Relaxed structures from a DFT study of these cases:
- Al in place of one Ti atom 1.3 Å below the Al-terminated γ-TiAl(110) surface; indices of the four-atom cell
- Al in place of one Ti atom 4.2 Å below the Al-terminated γ-TiAl(110) surface; indices of the four-atom cell

They can include metastable forms, forms that only their symmetry keeps from distorting, and reference structures, such as a clean host or a free molecule. Many lattices were held, and may come from another functional. Learned potentials proposed many of the starting structures, and made any amorphous part.

A slab (31 Al and 23 Ti atoms), relaxed in rev-vdW-DF2 with the first 18 atoms held:
54
Lattice="8.5959 0 0 -2.7507 7.9604 0 0 0 24.7" pbc="T T F"
Al 4.298 0 5.5
Al -0.459 1.327 5.5
Al 3.381 2.654 5.5
Al -1.375 3.98 5.5
Al 2.464 5.307 5.5
Al -2.292 6.634 5.5
Ti 1.92 0.663 6.904
Ti 5.759 1.99 6.904
Ti 1.003 3.317 6.904
Ti 4.842 4.644 6.904
Ti 0.086 5.97 6.904
Ti 3.925 7.297 6.904
Al 4.298 0 8.307
Al -0.459 1.327 8.307
Al 3.381 2.654 8.307
Al -1.375 3.98 8.307
Al 2.464 5.307 8.307
Al -2.292 6.634 8.307
Ti 1.921 0.661 9.716
Ti 5.77 1.992 9.736
Ti 1.003 3.316 9.747
Ti 4.832 4.641 9.736
Ti 0.085 5.972 9.717
Ti 3.926 7.297 9.72
Al 4.297 0.006 11.112
Al -0.451 1.333 11.119
Al 3.376 2.648 11.124
Al -1.369 3.983 11.124
Al 2.457 5.298 11.119
Al -2.29 6.626 11.112
Ti 1.905 0.658 12.478
Ti 5.803 1.999 12.515
Ti 4.801 4.631 12.515
Ti 0.103 5.972 12.479
Ti 3.926 7.295 12.473
Ti 1.004 3.315 12.606
Al 8.129 1.32 13.936
Al 3.379 2.66 13.927
Al -1.371 3.97 13.927
Al 2.474 5.308 13.936
Al -2.27 6.642 13.895
Al 1.528 7.948 13.895
Ti 1.906 0.732 15.307
Ti 5.641 1.956 15.324
Ti 4.963 4.673 15.325
Ti 0.103 5.896 15.307
Ti 3.927 7.294 15.297
Al 1.005 3.314 15.598
Al -2.242 6.671 16.635
Al 1.501 7.918 16.635
Al 8.038 1.307 16.656
Al 3.453 2.729 16.676
Al 7.151 3.9 16.677
Al 2.567 5.322 16.657

A slab (31 Al and 23 Ti atoms), relaxed in rev-vdW-DF2 with the first 18 atoms held:
54
Lattice="8.5959 0 0 -2.7507 7.9604 0 0 0 24.7" pbc="T T F"
Al 4.298 0 5.5
Al -0.459 1.327 5.5
Al 3.381 2.654 5.5
Al -1.375 3.98 5.5
Al 2.464 5.307 5.5
Al -2.292 6.634 5.5
Ti 1.92 0.663 6.904
Ti 5.759 1.99 6.904
Ti 1.003 3.317 6.904
Ti 4.842 4.644 6.904
Ti 0.086 5.97 6.904
Ti 3.925 7.297 6.904
Al 4.298 0 8.307
Al -0.459 1.327 8.307
Al 3.381 2.654 8.307
Al -1.375 3.98 8.307
Al 2.464 5.307 8.307
Al -2.292 6.634 8.307
Ti 1.949 0.667 9.733
Ti 0.973 3.313 9.733
Ti 4.853 4.653 9.711
Ti 0.086 5.97 9.715
Ti 3.915 7.287 9.711
Ti 5.759 1.99 9.805
Al -0.443 1.336 11.106
Al 3.366 2.642 11.106
Al -1.357 3.991 11.121
Al 2.479 5.319 11.114
Al 6.289 6.62 11.113
Al 1.529 7.947 11.121
Ti 1.83 0.636 12.501
Al 5.76 1.989 12.511
Ti 1.093 3.341 12.501
Ti 4.845 4.563 12.505
Ti 0.086 5.969 12.511
Ti 3.924 7.375 12.505
Al -0.435 1.336 13.928
Al 3.358 2.64 13.928
Al -1.355 3.999 13.919
Al 2.474 5.318 13.933
Al 6.295 6.619 13.933
Al 1.528 7.938 13.919
Ti 5.76 1.987 15.246
Ti 1.96 0.665 15.347
Ti 0.965 3.31 15.347
Ti 4.845 4.661 15.361
Ti 0.086 5.967 15.387
Ti 3.924 7.274 15.361
Al 8.121 1.317 16.641
Al 3.399 2.658 16.641
Al 4.319 0.013 16.651
Al 7.201 3.961 16.651
Al 2.463 5.294 16.666
Al -2.289 6.642 16.666
